Relaxed crystal structures

RaBaPb (Pnma), relaxed in r2SCAN+rVV10:
{"group": "Pnma", "cell": {"a": 8.661, "b": 5.81, "c": 11.002}, "sites": [["Ba", "4c", 0.018, 0.25, 0.1781], ["Ra", "4c", 0.1573, 0.25, 0.5798], ["Pb", "4c", 0.2352, 0.25, 0.8985]]}

RaBaPb (Pm), relaxed in r2SCAN+rVV10:
{"group": "Pm", "cell": {"a": 8.773, "b": 5.789, "c": 10.914, "beta": 90.2}, "sites": [["Ra", "1a", 0.019, 0, 0.179], ["Ba", "1b", 0.4811, 0.5, 0.6742], ["Ba", "1b", 0.9793, 0.5, 0.8222], ["Ba", "1a", 0.517, 0, 0.3168], ["Ra", "1a", 0.1558, 0, 0.5776], ["Ba", "1b", 0.3442, 0.5, 0.0753], ["Ra", "1b", 0.8419, 0.5, 0.4179], ["Ra", "1a", 0.6531, 0, 0.9168], ["Pb", "1a", 0.2402, 0, 0.8975], ["Pb", "1b", 0.2625, 0.5, 0.3916], ["Pb", "1b", 0.7498, 0.5, 0.0988], ["Pb", "1a", 0.7377, 0, 0.5983]]}

Ra3Ba5Pb4 (Pm), relaxed in r2SCAN+rVV10:
{"group": "Pm", "cell": {"a": 8.779, "b": 5.763, "c": 10.829, "beta": 89.9}, "sites": [["Ra", "1a", 0.019, 0, 0.179], ["Ba", "1b", 0.4818, 0.5, 0.6682], ["Ba", "1b", 0.9817, 0.5, 0.8185], ["Ba", "1a", 0.5188, 0, 0.3109], ["Ra", "1a", 0.1562, 0, 0.5741], ["Ba", "1b", 0.3448, 0.5, 0.0722], ["Ba", "1b", 0.8437, 0.5, 0.4147], ["Ra", "1a", 0.6563, 0, 0.9118], ["Pb", "1a", 0.2433, 0, 0.8944], ["Pb", "1b", 0.2566, 0.5, 0.3882], ["Pb", "1b", 0.7501, 0.5, 0.0995], ["Pb", "1a", 0.7412, 0, 0.5891]]}

Ra3Ba5Pb4 (Pm), relaxed in r2SCAN+rVV10:
{"group": "Pm", "cell": {"a": 8.958, "b": 5.744, "c": 10.642, "beta": 89.96}, "sites": [["Ra", "1a", 0.02, 0, 0.181], ["Ra", "1b", 0.4808, 0.5, 0.6795], ["Ra", "1b", 0.9801, 0.5, 0.8175], ["Ba", "1a", 0.52, 0, 0.3187], ["Ba", "1a", 0.1551, 0, 0.5781], ["Ba", "1b", 0.3464, 0.5, 0.0794], ["Ba", "1b", 0.8457, 0.5, 0.4179], ["Ba", "1a", 0.6544, 0, 0.9185], ["Pb", "1a", 0.2569, 0, 0.8968], ["Pb", "1b", 0.2467, 0.5, 0.3964], ["Pb", "1b", 0.741, 0.5, 0.1015], ["Pb", "1a", 0.7552, 0, 0.5975]]}

Ra3Ba5Pb4 (P-3m1), relaxed in r2SCAN+rVV10:
{"group": "P-3m1", "cell": {"a": 6.043, "c": 16.397}, "sites": [["Ba", "1a", 0, 0, 0], ["Ra", "1b", 0, 0, 0.5], ["Ra", "2c", 0, 0, 0.2481], ["Ba", "2d", "1/3", "2/3", 0.1209], ["Ba", "2d", "1/3", "2/3", 0.6256], ["Pb", "2d", "1/3", "2/3", 0.3742], ["Pb", "2d", "1/3", "2/3", 0.8791]]}
